Relaxed structures: C2/m CuAl(001) on Pnma CaZrO3(001)

4 cells of CuAl(001) on 2 of CaZrO3(001), with [010] along [010]; the film is strained by −1.6% and −3.4% in the plane and +2.3% along its normal. The learned potential PET-MAD placed the film on the substrate, for up to three pairs of terminations. DFT then relaxed up to 6 Å on each side of the interface, with the rest of the substrate held and the rest of the film rigid, and the same atoms of each slab alone.

The interface (60 Al, 28 Ca, 60 Cu, 84 O and 28 Zr atoms), relaxed in r2SCAN+rVV10:
260
Lattice="0 7.9986 0 -11.5311 0 0 0 0 50.4" pbc="T T F"
O -9.502 0.068 7.301
O -3.737 0.068 7.301
O -9.501 3.935 7.303
O -3.736 3.935 7.303
O -5.988 6.001 7.491
O -0.222 6.001 7.491
Ca -8.358 6.002 7.809
Ca -2.593 6.002 7.809
Ca -8.416 2.001 8.023
Ca -2.65 2.001 8.023
O -6.036 2.001 8.09
O -0.271 2.001 8.09
Zr -11.254 4.067 8.129
Zr -5.488 4.067 8.129
Zr -11.253 7.933 8.128
Zr -5.488 7.933 8.128
O -7.439 4.366 9.231
O -1.674 4.366 9.231
O -7.438 7.634 9.232
O -1.673 7.634 9.232
O -10.501 4.343 9.934
O -4.735 4.343 9.934
O -10.501 7.654 9.933
O -4.735 7.654 9.933
O -8.932 2 10.256
O -3.167 2 10.256
Ca -6.085 5.999 10.846
Ca -0.319 5.999 10.846
Zr -8.607 0.001 10.863
Zr -2.842 0.001 10.863
Zr -8.607 3.998 10.863
Zr -2.842 3.998 10.863
Ca -11.206 2 11.02
Ca -5.441 2 11.02
O -8.41 5.999 11.476
O -2.644 5.999 11.476
O -6.944 0.486 12.018
O -1.178 0.486 12.018
O -6.945 3.514 12.018
O -1.179 3.514 12.018
O -9.799 0.454 12.582
O -4.034 0.454 12.582
O -9.799 3.545 12.582
O -4.034 3.545 12.582
O -11.292 5.999 13.082
O -5.527 5.999 13.082
Ca -8.346 2 13.604
Ca -2.581 2 13.604
Zr -5.766 0 13.679
Zr 0 0 13.679
Zr -5.766 3.999 13.679
Zr 0 3.999 13.679
Ca -8.95 5.999 13.754
Ca -3.185 5.999 13.754
O -6.004 2 14.276
O -0.239 2 14.276
O -7.497 4.454 14.775
O -1.732 4.454 14.775
O -7.497 7.544 14.775
O -1.732 7.544 14.775
O -10.38 4.454 15.368
O -4.615 4.454 15.368
O -10.38 7.544 15.368
O -4.615 7.544 15.368
O -8.887 2 15.867
O -3.122 2 15.867
Ca -6.067 5.999 16.39
Ca -0.302 5.999 16.39
Zr -8.648 0 16.465
Zr -2.883 0 16.465
Ca -11.229 2 16.54
Ca -5.464 2 16.54
Zr -8.648 3.999 16.465
Zr -2.883 3.999 16.465
O -8.409 5.999 17.062
O -2.644 5.999 17.062
O -6.916 0.454 17.561
O -1.151 0.454 17.561
O -6.916 3.545 17.561
O -1.151 3.545 17.561
O -9.799 0.454 18.154
O -4.034 0.454 18.154
O -9.799 3.545 18.154
O -4.034 3.545 18.154
O -11.292 5.999 18.653
O -5.527 5.999 18.653
Ca -8.346 2 19.176
Ca -2.581 2 19.176
Zr -5.766 0 19.251
Zr 0 0 19.251
Zr -5.766 3.999 19.251
Zr 0 3.999 19.251
Ca -8.95 5.999 19.326
Ca -3.185 5.999 19.326
O -6.004 2 19.848
O -0.239 2 19.848
O -7.497 4.454 20.347
O -1.732 4.454 20.347
O -7.497 7.544 20.347
O -1.732 7.544 20.347
O -4.613 4.392 20.931
O -10.373 4.535 20.918
O -4.608 7.463 20.918
O -10.379 7.605 20.93
O -8.897 2.041 21.407
O -3.131 1.958 21.407
Ca -6.066 5.965 21.928
Ca -0.3 6.032 21.928
Zr -8.611 0.088 22.017
Zr -2.845 3.911 22.017
Zr -8.693 4.057 22.033
Zr -2.928 7.94 22.033
Ca -11.265 1.857 22.14
Ca -5.499 2.143 22.14
O -8.387 6.044 22.545
O -2.622 5.953 22.545
O -1.138 0.262 23.14
O -6.903 3.737 23.14
O -7.002 0.697 23.235
O -1.237 3.302 23.235
O -4.154 0.668 23.634
O -9.92 3.331 23.634
O -9.887 0.142 23.699
O -4.122 3.857 23.699
O -0.116 5.598 24.299
O -5.883 6.399 24.298
Ca -2.434 1.653 24.759
Ca -8.2 2.346 24.76
Zr -5.787 4.427 24.82
Ca -2.604 5.381 24.771
Ca -8.37 6.615 24.771
Zr -0.022 7.57 24.819
Zr -5.67 0.356 24.979
Zr -11.434 3.642 24.981
O -0.168 1.522 25.529
O -5.934 2.476 25.528
O -7.705 4.662 25.623
O -1.94 7.335 25.623
O -7.559 0.434 25.828
O -1.793 3.564 25.828
Al -11.27 1.144 27.32
Al -5.505 2.853 27.32
Al -8.332 4.896 27.285
Al -2.566 7.1 27.285
Al -8.378 0.852 27.38
Al -2.612 3.146 27.38
Cu -4.179 4.986 27.423
Cu -9.944 7.01 27.424
Cu -4.06 1.002 27.558
Cu -9.825 2.995 27.558
Al -11.107 5.009 27.845
Al -5.342 6.987 27.843
Cu -1.973 1.067 28.702
Cu -7.738 2.93 28.702
Cu -2.034 5.09 28.747
Cu -7.799 6.905 28.747
Cu -6.206 0.993 28.846
Cu -0.44 3.003 28.847
Cu -6.228 4.904 28.758
Cu -0.462 7.091 28.758
Al -4.184 0.992 30.107
Al -9.949 3.004 30.107
Al -4.217 5.035 30.058
Al -9.982 6.961 30.058
Al -8.054 0.977 30.29
Al -2.289 3.02 30.29
Al -8.006 4.953 30.31
Al -2.241 7.043 30.31
Al -0.316 1.02 30.543
Al -6.082 2.977 30.543
Al -0.35 4.994 30.592
Al -6.116 7.001 30.592
Cu -9.836 0.993 31.834
Cu -4.071 3.003 31.834
Cu -9.831 4.996 31.828
Cu -4.066 6.999 31.828
Cu -2.488 1.003 31.883
Cu -8.253 2.995 31.882
Cu -2.504 5.006 31.856
Cu -8.269 6.99 31.856
Al -7.561 0.999 33.209
Al -4.749 0.998 33.178
Cu -0.388 0.997 33.193
Al -10.514 2.998 33.178
Cu -6.154 2.997 33.193
Al -1.796 2.999 33.209
Al -7.561 4.998 33.209
Al -4.749 4.997 33.178
Cu -0.388 4.997 33.193
Al -10.514 6.997 33.178
Cu -6.154 6.996 33.193
Al -1.796 6.998 33.209
Cu -9.803 1.004 34.499
Cu -4.037 3.003 34.499
Cu -9.803 5.003 34.499
Cu -4.037 7.003 34.499
Cu -2.463 0.99 34.559
Cu -8.229 2.99 34.559
Cu -2.463 4.99 34.559
Cu -8.229 6.989 34.559
Al -0.442 1.01 35.847
Al -6.208 3.01 35.847
Al -0.442 5.009 35.847
Al -6.208 7.009 35.847
Al -4.271 1 36.061
Al -10.036 2.999 36.061
Al -4.271 4.999 36.061
Al -10.036 6.998 36.061
Al -8.1 0.985 36.279
Al -2.335 2.985 36.279
Al -8.1 4.984 36.279
Al -2.335 6.984 36.279
Cu -10.266 0.993 37.626
Cu -6.076 1.005 37.563
Cu -4.5 2.993 37.626
Cu -0.31 3.005 37.563
Cu -10.266 4.992 37.626
Cu -6.076 5.004 37.563
Cu -4.5 6.992 37.626
Cu -0.31 7.004 37.563
Cu -8.151 0.998 38.907
Al -3.786 0.997 38.942
Al -0.991 1.001 38.907
Al -9.552 2.997 38.942
Al -6.756 3 38.907
Cu -2.386 2.997 38.907
Cu -8.151 4.997 38.907
Al -3.786 4.996 38.942
Al -0.991 5 38.907
Al -9.552 6.996 38.942
Al -6.756 7 38.907
Cu -2.386 6.997 38.907
Cu -10.249 0.998 40.212
Cu -6.062 0.999 40.219
Cu -4.484 2.998 40.212
Cu -0.296 2.998 40.219
Cu -10.249 4.997 40.212
Cu -6.062 4.998 40.219
Cu -4.484 6.997 40.212
Cu -0.296 6.998 40.219
Al -8.243 0.999 41.578
Al -2.478 2.999 41.578
Al -8.243 4.998 41.578
Al -2.478 6.998 41.578
Al -4.315 0.998 41.95
Al -0.377 1 41.878
Al -10.081 2.998 41.95
Al -6.142 2.999 41.878
Al -4.315 4.998 41.95
Al -0.377 4.999 41.878
Al -10.081 6.997 41.95
Al -6.142 6.999 41.878
Cu -6.464 0.998 43.198
Cu -2.298 0.999 43.164
Cu -8.063 2.998 43.164
Cu -0.699 2.998 43.198
Cu -6.464 4.997 43.198
Cu -2.298 4.998 43.164
Cu -8.063 6.997 43.164
Cu -0.699 6.997 43.198

The strained slab of C2/m CuAl(001) alone (60 Al and 60 Cu atoms), relaxed in r2SCAN+rVV10:
120
Lattice="0 7.9986 0 -11.5311 0 0 0 0 28.8" pbc="T T F"
Al -8.487 0.997 6.549
Al -2.722 2.997 6.549
Al -8.487 4.997 6.549
Al -2.722 6.996 6.548
Cu -4.107 0.997 6.565
Cu -9.872 2.997 6.565
Cu -4.107 4.996 6.565
Cu -9.872 6.996 6.565
Al -11.235 0.997 6.661
Al -5.471 2.997 6.661
Al -11.235 4.996 6.661
Al -5.471 6.996 6.661
Cu -1.99 0.997 7.73
Cu -7.755 2.997 7.731
Cu -1.99 4.997 7.73
Cu -7.755 6.996 7.731
Cu -6.226 0.997 7.794
Cu -0.461 2.997 7.793
Cu -6.226 4.996 7.794
Cu -0.461 6.996 7.793
Al -4.187 0.997 9.107
Al -9.953 2.996 9.107
Al -4.187 4.996 9.107
Al -9.953 6.996 9.107
Al -8.016 0.997 9.352
Al -2.251 2.997 9.352
Al -8.017 4.996 9.351
Al -2.251 6.996 9.351
Al -0.324 0.997 9.578
Al -6.089 2.997 9.578
Al -0.324 4.997 9.578
Al -6.089 6.996 9.578
Cu -9.834 0.997 10.861
Cu -2.489 0.998 10.906
Cu -8.254 2.997 10.906
Cu -4.068 2.997 10.861
Cu -9.834 4.996 10.861
Cu -2.489 4.997 10.906
Cu -8.254 6.997 10.906
Cu -4.068 6.996 10.861
Al -7.551 0.998 12.239
Al -4.738 0.997 12.207
Cu -0.378 0.996 12.222
Al -10.504 2.996 12.207
Cu -6.144 2.996 12.222
Al -1.785 2.997 12.239
Al -7.551 4.997 12.239
Al -4.738 4.996 12.207
Cu -0.378 4.995 12.222
Al -10.504 6.996 12.207
Cu -6.144 6.995 12.222
Al -1.785 6.997 12.239
Cu -9.793 1.003 13.529
Cu -4.027 3.002 13.529
Cu -9.793 5.002 13.529
Cu -4.027 7.002 13.529
Cu -2.453 0.989 13.588
Cu -8.219 2.989 13.588
Cu -2.453 4.988 13.588
Cu -8.219 6.988 13.588
Al -0.432 1.009 14.876
Al -6.197 3.008 14.876
Al -0.432 5.008 14.876
Al -6.197 7.008 14.876
Al -4.26 0.998 15.09
Al -10.026 2.998 15.09
Al -4.26 4.997 15.09
Al -10.026 6.997 15.09
Al -8.09 0.984 15.309
Al -2.324 2.983 15.309
Al -8.09 4.983 15.309
Al -2.324 6.983 15.309
Cu -6.066 1.004 16.592
Cu -0.3 3.003 16.592
Cu -6.066 5.003 16.592
Cu -0.3 7.003 16.592
Cu -10.255 0.992 16.655
Cu -4.49 2.991 16.655
Cu -10.255 4.991 16.655
Cu -4.49 6.991 16.655
Cu -8.141 0.996 17.936
Al -0.98 1 17.936
Al -6.746 2.999 17.936
Cu -2.376 2.996 17.936
Cu -8.141 4.995 17.936
Al -0.98 4.999 17.936
Al -6.746 6.998 17.936
Cu -2.376 6.995 17.936
Al -3.776 0.996 17.971
Al -9.542 2.996 17.971
Al -3.776 4.995 17.971
Al -9.542 6.995 17.971
Cu -10.239 0.997 19.241
Cu -6.051 0.998 19.249
Cu -4.473 2.997 19.241
Cu -0.286 2.997 19.249
Cu -10.239 4.996 19.241
Cu -6.051 4.997 19.249
Cu -4.473 6.996 19.241
Cu -0.286 6.996 19.249
Al -8.233 0.998 20.607
Al -2.467 2.998 20.607
Al -8.233 4.997 20.607
Al -2.467 6.997 20.607
Al -0.367 0.998 20.907
Al -6.132 2.998 20.907
Al -0.367 4.998 20.907
Al -6.132 6.997 20.907
Al -4.305 0.997 20.979
Al -10.071 2.997 20.979
Al -4.305 4.996 20.979
Al -10.071 6.996 20.979
Cu -6.454 0.997 22.227
Cu -2.288 0.997 22.194
Cu -8.053 2.997 22.194
Cu -0.688 2.996 22.227
Cu -6.454 4.996 22.227
Cu -2.288 4.997 22.194
Cu -8.053 6.996 22.194
Cu -0.688 6.996 22.227

The interface (60 Al, 28 Ca, 60 Cu, 84 O and 28 Zr atoms), relaxed in r2SCAN+rVV10:
260
Lattice="0 7.9986 0 -11.5311 0 0 0 0 50.4" pbc="T T F"
O -9.502 0.068 7.387
O -3.737 0.068 7.387
O -9.501 3.935 7.389
O -3.736 3.935 7.389
O -5.988 6.001 7.578
O -0.222 6.001 7.578
Ca -8.358 6.002 7.896
Ca -2.593 6.002 7.896
Ca -8.416 2.001 8.109
Ca -2.65 2.001 8.109
O -6.036 2.001 8.176
O -0.271 2.001 8.176
Zr -11.254 4.067 8.215
Zr -5.488 4.067 8.215
Zr -11.253 7.933 8.214
Zr -5.488 7.933 8.214
O -7.439 4.366 9.317
O -1.674 4.366 9.317
O -7.438 7.634 9.318
O -1.673 7.634 9.318
O -10.501 4.343 10.02
O -4.735 4.343 10.02
O -10.501 7.654 10.019
O -4.735 7.654 10.019
O -8.932 2 10.342
O -3.167 2 10.342
Zr -8.607 0.001 10.949
Zr -2.842 0.001 10.949
Zr -8.607 3.998 10.949
Zr -2.842 3.998 10.949
Ca -6.085 5.999 10.932
Ca -0.319 5.999 10.932
Ca -11.206 2 11.107
Ca -5.441 2 11.107
O -8.41 5.999 11.562
O -2.644 5.999 11.562
O -6.944 0.486 12.104
O -1.178 0.486 12.104
O -6.945 3.514 12.104
O -1.179 3.514 12.104
O -9.799 0.454 12.668
O -4.034 0.454 12.668
O -9.799 3.545 12.668
O -4.034 3.545 12.668
O -11.292 5.999 13.168
O -5.527 5.999 13.168
Ca -8.346 2 13.69
Ca -2.581 2 13.69
Zr -5.766 0 13.765
Zr 0 0 13.765
Zr -5.766 3.999 13.765
Zr 0 3.999 13.765
Ca -8.95 5.999 13.84
Ca -3.185 5.999 13.84
O -6.004 2 14.362
O -0.239 2 14.362
O -7.497 4.454 14.861
O -1.732 4.454 14.861
O -7.497 7.544 14.861
O -1.732 7.544 14.861
O -10.38 4.454 15.454
O -4.615 4.454 15.454
O -10.38 7.544 15.454
O -4.615 7.544 15.454
O -8.887 2 15.954
O -3.122 2 15.954
Ca -6.067 5.999 16.476
Ca -0.302 5.999 16.476
Zr -8.648 0 16.551
Zr -2.883 0 16.551
Ca -11.229 2 16.626
Ca -5.464 2 16.626
Zr -8.648 3.999 16.551
Zr -2.883 3.999 16.551
O -8.409 5.999 17.148
O -2.644 5.999 17.148
O -6.916 0.454 17.647
O -1.151 0.454 17.647
O -6.916 3.545 17.647
O -1.151 3.545 17.647
O -9.799 0.454 18.24
O -4.034 0.454 18.24
O -9.799 3.545 18.24
O -4.034 3.545 18.24
O -11.292 5.999 18.739
O -5.527 5.999 18.739
Zr -5.766 0 19.337
Zr 0 0 19.337
Ca -8.346 2 19.262
Ca -2.581 2 19.262
Zr -5.766 3.999 19.337
Zr 0 3.999 19.337
Ca -8.95 5.999 19.412
Ca -3.185 5.999 19.412
O -6.004 2 19.934
O -0.239 2 19.934
O -7.497 4.454 20.433
O -1.732 4.454 20.433
O -7.497 7.544 20.433
O -1.732 7.544 20.433
O -10.357 4.466 20.998
O -4.578 4.456 21.029
O -10.357 7.532 20.998
O -4.578 7.543 21.029
O -8.868 2 21.526
O -3.122 2 21.573
Ca -6.074 5.999 22.024
Ca -0.318 5.999 22.002
Ca -11.179 2.001 22.115
Zr -8.647 4.006 22.105
Zr -8.647 7.993 22.105
Zr -2.901 0.002 22.182
Ca -5.448 2 22.188
Zr -2.901 3.999 22.183
O -8.398 5.999 22.691
O -2.627 5.999 22.827
O -6.788 0.307 23.037
O -1.009 0.381 23.042
O -1.01 3.619 23.042
O -6.788 3.694 23.037
O -9.766 0.363 23.79
O -9.766 3.637 23.789
O -4.039 0.453 23.913
O -4.04 3.548 23.913
O -11.29 6 24.401
O -5.49 6 24.357
Zr -0.097 0.034 24.769
Zr -5.896 4.019 24.802
Zr -0.097 3.967 24.769
Zr -5.896 7.981 24.803
Ca -8.956 6.001 24.884
Ca -8.671 2.001 25.08
O -6.145 2.001 25.204
Ca -3.051 6.001 25.18
O -11.197 2.001 25.387
Ca -3.043 2.001 25.48
O -1.855 4.037 25.742
O -7.791 4.215 25.694
O -7.791 7.786 25.695
O -1.855 7.963 25.742
Cu -10.875 2.003 27.327
Cu -6.159 2.003 27.292
Cu -10.817 6.003 27.426
Al -7.529 4.054 27.462
Cu -0.8 4.063 27.462
Cu -0.8 7.942 27.462
Al -7.529 7.95 27.463
Cu -4.934 4.02 27.645
Cu -6.151 6.002 27.571
Cu -4.934 7.984 27.646
Cu -8.495 2.003 28.5
Al -10.022 4.014 28.517
Al -10.021 7.99 28.518
Al -4.133 2.003 28.747
Cu -8.49 6.002 28.673
Al -1.368 2.003 28.816
Al -4.071 6.002 28.788
Al -1.349 6.002 28.835
Cu -2.763 0.016 28.907
Cu -2.763 3.99 28.907
Cu -10.563 2.003 29.904
Cu -6.401 2.003 29.881
Cu -6.399 6.003 30.017
Cu -0.613 0.003 30.082
Cu -0.613 4.004 30.082
Cu -10.545 6.002 30.061
Cu -4.802 4.011 30.162
Cu -4.801 7.994 30.163
Al -8.415 2.004 31.226
Al -8.396 6.005 31.329
Al -2.61 0.019 31.427
Al -2.611 3.994 31.427
Al -10.285 0.021 31.506
Al -10.284 3.984 31.506
Al -4.621 2.002 31.557
Al -4.612 6.001 31.587
Al -6.603 0.014 31.69
Al -6.604 3.992 31.689
Al -0.739 2.004 31.761
Al -0.752 6.003 31.792
Cu -8.541 0.011 33.056
Cu -10.117 1.999 33.119
Cu -2.776 2.011 33.056
Cu -8.541 4.011 33.056
Cu -4.351 3.998 33.119
Cu -10.117 5.998 33.119
Cu -2.776 6.01 33.056
Cu -4.351 7.998 33.119
Al -10.827 0.005 34.441
Cu -6.469 0.003 34.425
Al -2.108 0.004 34.41
Al -7.874 2.004 34.41
Al -5.061 2.005 34.441
Cu -0.703 2.003 34.425
Al -10.827 4.004 34.441
Cu -6.469 4.003 34.425
Al -2.108 4.003 34.41
Al -7.874 6.003 34.41
Al -5.061 6.004 34.441
Cu -0.703 6.002 34.425
Cu -8.585 0.01 35.731
Cu -2.82 2.01 35.731
Cu -8.585 4.009 35.731
Cu -2.82 6.009 35.731
Cu -10.159 1.996 35.79
Cu -4.394 3.996 35.79
Cu -10.159 5.995 35.79
Cu -4.394 7.995 35.79
Al -6.415 0.016 37.078
Al -0.649 2.016 37.078
Al -6.415 4.015 37.078
Al -0.649 6.015 37.078
Al -2.586 0.006 37.292
Al -8.352 2.005 37.292
Al -2.586 4.005 37.292
Al -8.352 6.005 37.292
Al -4.522 1.991 37.511
Al -10.288 3.99 37.511
Al -4.522 5.99 37.511
Al -10.288 7.99 37.511
Cu -8.114 0.005 38.815
Cu -0.783 0.007 38.79
Cu -6.548 2.007 38.79
Cu -2.349 2.005 38.815
Cu -8.114 4.004 38.815
Cu -0.783 4.007 38.79
Cu -6.548 6.006 38.79
Cu -2.349 6.004 38.815
Cu -10.22 0.004 40.1
Al -5.864 0.006 40.144
Cu -4.455 2.004 40.1
Al -0.098 2.006 40.144
Cu -10.22 4.003 40.1
Al -5.864 4.006 40.144
Cu -4.455 6.003 40.1
Al -0.098 6.005 40.144
Al -3.052 0.005 40.172
Al -8.818 2.005 40.172
Al -3.052 4.004 40.172
Al -8.818 6.004 40.172
Cu -8.114 0.005 41.486
Cu -0.8 0.005 41.465
Cu -6.566 2.005 41.465
Cu -2.349 2.004 41.486
Cu -8.114 4.004 41.486
Cu -0.8 4.005 41.465
Cu -6.566 6.004 41.465
Cu -2.349 6.004 41.486
Al -10.225 0.003 42.711
Al -4.459 2.003 42.711
Al -10.225 4.002 42.711
Al -4.459 6.002 42.711
Al -6.272 0.005 43.133
Al -2.627 0.005 43.133
Al -8.393 2.005 43.133
Al -0.506 2.005 43.133
Al -6.272 4.005 43.133
Al -2.627 4.005 43.133
Al -8.393 6.004 43.133
Al -0.506 6.004 43.133

The strained slab of C2/m CuAl(001) alone (60 Al and 60 Cu atoms), relaxed in r2SCAN+rVV10:
120
Lattice="0 7.9986 0 -11.5311 0 0 0 0 28.8" pbc="T T F"
Cu -4.962 0.008 6.517
Cu -0.569 0.008 6.537
Cu -10.728 2.008 6.516
Cu -6.334 2.008 6.538
Cu -4.963 4.008 6.516
Cu -0.569 4.008 6.537
Cu -10.727 6.007 6.516
Cu -6.334 6.007 6.538
Al -9.915 0.008 7.66
Al -7.119 0.008 7.689
Al -4.149 2.008 7.66
Al -1.353 2.008 7.689
Al -9.915 4.008 7.66
Al -7.119 4.008 7.69
Al -4.149 6.007 7.66
Al -1.353 6.007 7.689
Cu -2.757 0.008 7.866
Cu -8.523 2.008 7.866
Cu -2.757 4.008 7.867
Cu -8.523 6.007 7.866
Cu -4.855 0.008 9.127
Cu -10.621 2.008 9.127
Cu -4.855 4.008 9.127
Cu -10.621 6.007 9.127
Cu -0.668 0.008 9.163
Cu -6.434 2.008 9.163
Cu -0.668 4.008 9.163
Cu -6.434 6.007 9.163
Al -2.675 0.01 10.458
Al -8.441 2.01 10.458
Al -2.675 4.01 10.458
Al -8.441 6.009 10.458
Al -10.337 0.007 10.597
Al -4.571 2.007 10.597
Al -10.337 4.007 10.597
Al -4.572 6.006 10.597
Al -6.584 0.009 10.837
Al -0.819 2.008 10.837
Al -6.584 4.008 10.837
Al -0.819 6.008 10.837
Cu -8.581 0.016 12.148
Cu -2.816 2.015 12.148
Cu -8.581 4.015 12.148
Cu -2.816 6.014 12.148
Cu -4.391 0.004 12.211
Cu -10.157 2.003 12.211
Cu -4.391 4.003 12.211
Cu -10.157 6.002 12.211
Al -10.867 0.009 13.533
Cu -6.509 0.008 13.516
Al -2.148 0.009 13.501
Al -7.914 2.008 13.501
Al -5.101 2.009 13.533
Cu -0.743 2.007 13.516
Al -10.867 4.009 13.533
Cu -6.509 4.007 13.516
Al -2.148 4.008 13.501
Al -7.914 6.008 13.501
Al -5.101 6.008 13.533
Cu -0.743 6.007 13.516
Cu -8.625 0.014 14.823
Cu -2.86 2.014 14.823
Cu -8.625 4.014 14.823
Cu -2.86 6.013 14.823
Cu -4.434 0.001 14.882
Cu -10.199 2.001 14.882
Cu -4.434 4 14.882
Cu -10.199 6 14.882
Al -6.455 0.021 16.17
Al -0.689 2.02 16.17
Al -6.455 4.02 16.17
Al -0.689 6.019 16.17
Al -2.626 0.01 16.384
Al -8.392 2.01 16.384
Al -2.626 4.009 16.384
Al -8.392 6.009 16.384
Al -4.562 1.995 16.603
Al -10.328 3.995 16.603
Al -4.562 5.994 16.603
Al -10.328 7.994 16.603
Cu -8.154 0.009 17.907
Cu -0.823 0.012 17.881
Cu -6.588 2.011 17.881
Cu -2.389 2.009 17.907
Cu -8.154 4.009 17.907
Cu -0.823 4.011 17.881
Cu -6.588 6.011 17.881
Cu -2.389 6.008 17.907
Cu -10.26 0.008 19.192
Al -5.904 0.011 19.236
Cu -4.495 2.008 19.192
Al -0.138 2.01 19.236
Cu -10.26 4.008 19.192
Al -5.904 4.01 19.236
Cu -4.495 6.007 19.192
Al -0.138 6.01 19.236
Al -3.092 0.009 19.263
Al -8.858 2.009 19.263
Al -3.092 4.009 19.263
Al -8.858 6.008 19.263
Cu -8.154 0.009 20.577
Cu -0.84 0.01 20.557
Cu -6.606 2.009 20.557
Cu -2.389 2.009 20.577
Cu -8.154 4.008 20.577
Cu -0.84 4.009 20.557
Cu -6.606 6.009 20.557
Cu -2.389 6.008 20.577
Al -10.265 0.007 21.803
Al -4.499 2.007 21.803
Al -10.265 4.007 21.803
Al -4.499 6.007 21.803
Al -6.312 0.01 22.225
Al -2.667 0.01 22.224
Al -8.433 2.009 22.224
Al -0.546 2.009 22.225
Al -6.312 4.009 22.225
Al -2.667 4.009 22.224
Al -8.433 6.009 22.224
Al -0.546 6.009 22.225
